Relaxed structures: P63/mmc Mg(0001) on R3m BaTiO3(11-20)

8 cells of Mg(0001) on 3 of BaTiO3(11-20), with [1-100] along [1-102]; the film is strained by +4.1% and −4.5% in the plane and +0.0% along its normal. The learned potential PET-MAD placed the film on the substrate, for up to three pairs of terminations. DFT then relaxed up to 6 Å on each side of the interface, with the rest of the substrate held and the rest of the film rigid, and the same atoms of each slab alone.

The interface (Ba21Mg40O63Ti21), relaxed in r2SCAN+rVV10:
145
Lattice="0.0153 5.6645 0 -12.0047 0 0 0 0 44.8" pbc="T T F"
O -10.03 4.232 6.656
O -6.028 4.232 6.656
O -2.026 4.232 6.656
Ba -8.007 5.642 7.688
Ba -4.006 5.642 7.688
Ba -0.004 5.642 7.688
O -8.044 2.667 7.831
O -4.043 2.667 7.831
O -0.041 2.667 7.831
Ti -10 3.031 7.911
Ti -5.999 3.031 7.911
Ti -1.997 3.031 7.911
O -10.047 1.244 9.171
O -6.046 1.244 9.171
O -2.044 1.244 9.171
O -10.034 4.158 9.322
O -6.033 4.158 9.322
O -2.031 4.158 9.322
Ti -9.947 0.079 10.629
Ti -5.945 0.079 10.629
Ti -1.943 0.079 10.629
O -8.064 5.612 10.633
O -4.062 5.612 10.633
O -0.061 5.612 10.633
Ba -7.998 2.823 10.686
Ba -3.997 2.823 10.686
Ba 0.005 2.823 10.686
O -10.043 1.338 12.05
O -6.042 1.338 12.05
O -2.04 1.338 12.05
O -10.036 4.17 12.086
O -6.034 4.17 12.086
O -2.032 4.17 12.086
O -8.064 2.771 13.482
O -4.062 2.771 13.482
O -0.06 2.771 13.482
Ti -9.958 2.886 13.482
Ti -5.956 2.886 13.482
Ti -1.955 2.886 13.482
Ba -7.99 5.661 13.482
Ba -3.989 5.661 13.482
Ba 0.013 5.661 13.482
O -10.043 1.338 14.912
O -6.042 1.338 14.912
O -2.04 1.338 14.912
O -10.036 4.17 14.877
O -6.034 4.17 14.877
O -2.032 4.17 14.877
Ti -9.966 0.054 16.308
Ti -5.964 0.054 16.308
Ti -1.962 0.054 16.308
Ba -7.998 2.829 16.308
Ba -3.997 2.829 16.308
Ba 0.005 2.829 16.308
O -8.056 5.604 16.308
O -4.054 5.604 16.308
O -0.053 5.604 16.308
O -10.043 1.338 17.704
O -6.042 1.338 17.704
O -2.04 1.338 17.704
O -10.036 4.17 17.739
O -6.034 4.17 17.739
O -2.032 4.17 17.739
O -8.064 2.771 19.135
O -4.062 2.771 19.135
O -0.06 2.771 19.135
Ti -9.958 2.886 19.135
Ti -5.956 2.886 19.135
Ti -1.955 2.886 19.135
Ba -7.99 5.661 19.135
Ba -3.989 5.661 19.135
Ba 0.013 5.661 19.135
O -10.03 1.378 20.598
O -6.011 1.38 20.648
O -2.04 1.381 20.647
O -10.014 4.205 20.563
O -5.999 4.21 20.596
O -2.022 4.21 20.596
Ti -10.027 0.003 21.866
Ti -6.008 0.003 21.922
Ti -2.04 0.003 21.922
Ba -7.988 2.793 21.912
Ba -0.031 2.793 21.912
Ba -4.01 2.804 21.957
O -8.004 5.61 21.989
O -4.007 5.605 22.047
O -0.01 5.61 21.989
O -10.02 1.306 23.431
O -10.013 4.154 23.387
O -6.026 4.181 23.512
O -1.994 4.181 23.512
O -5.991 1.352 23.579
O -2.043 1.352 23.578
Ti -10.015 2.801 24.603
Ba -8.029 5.585 24.66
Ba 0.015 5.585 24.661
Ti -5.998 2.856 24.774
Ti -2.023 2.856 24.773
Ba -4.005 5.642 24.81
O -11.945 2.625 24.882
O -8.09 2.625 24.882
O -4.014 2.853 24.994
O -10.017 3.858 26.34
O -6.472 3.898 26.462
O -1.554 3.9 26.463
Mg -11.729 2.844 26.96
Mg -8.303 2.847 26.959
Mg -10.012 5.488 27.672
Mg -6.829 5.586 27.798
Mg -1.192 5.583 27.797
Mg -5.481 2.925 27.91
Mg -2.549 2.922 27.907
Mg -4.026 0.299 28.301
Mg -10.01 1.845 30.176
Mg -11.517 4.63 30.274
Mg -8.495 4.628 30.273
Mg -7.018 1.829 30.361
Mg -0.998 1.832 30.357
Mg -5.526 4.71 30.519
Mg -2.481 4.712 30.518
Mg -4.008 1.977 30.591
Mg -10.024 0.104 33.001
Mg -7.023 0.104 33.001
Mg -4.021 0.104 33.001
Mg -1.02 0.104 33.001
Mg -11.517 2.936 33.001
Mg -8.516 2.936 33.001
Mg -5.514 2.936 33.001
Mg -2.513 2.936 33.001
Mg -10.015 1.888 35.594
Mg -7.014 1.888 35.594
Mg -4.013 1.888 35.594
Mg -1.011 1.888 35.594
Mg -11.508 4.72 35.594
Mg -8.507 4.72 35.594
Mg -5.505 4.72 35.594
Mg -2.504 4.72 35.594
Mg -10.026 0.106 38.208
Mg -7.025 0.106 38.208
Mg -4.024 0.106 38.208
Mg -1.023 0.106 38.208
Mg -11.519 2.938 38.208
Mg -8.518 2.938 38.208
Mg -5.517 2.938 38.208
Mg -2.516 2.938 38.208

The strained slab of P63/mmc Mg(0001) alone (Mg40), relaxed in r2SCAN+rVV10:
40
Lattice="0.0153 5.6645 0 -12.0047 0 0 0 0 24" pbc="T T F"
Mg -10.021 0.129 6.8
Mg -7.021 0.136 6.802
Mg -4.02 0.123 6.797
Mg -1.02 0.125 6.795
Mg -11.518 2.957 6.795
Mg -8.519 2.968 6.802
Mg -5.519 2.969 6.799
Mg -2.514 2.957 6.8
Mg -10.012 1.903 9.411
Mg -7.011 1.904 9.412
Mg -4.012 1.898 9.409
Mg -1.009 1.897 9.411
Mg -11.505 4.731 9.409
Mg -8.502 4.737 9.415
Mg -5.502 4.734 9.413
Mg -2.501 4.73 9.412
Mg -10.023 0.126 11.999
Mg -7.022 0.126 11.999
Mg -4.021 0.126 11.999
Mg -1.019 0.126 11.999
Mg -11.516 2.958 11.999
Mg -8.515 2.958 11.999
Mg -5.513 2.958 11.999
Mg -2.512 2.958 11.999
Mg -10.014 1.91 14.592
Mg -7.013 1.91 14.592
Mg -4.012 1.91 14.592
Mg -1.01 1.91 14.592
Mg -11.507 4.742 14.592
Mg -8.506 4.742 14.592
Mg -5.505 4.742 14.592
Mg -2.503 4.742 14.592
Mg -10.025 0.128 17.205
Mg -7.024 0.128 17.205
Mg -4.023 0.128 17.205
Mg -1.022 0.128 17.205
Mg -11.518 2.96 17.205
Mg -8.517 2.96 17.205
Mg -5.516 2.96 17.205
Mg -2.515 2.96 17.205
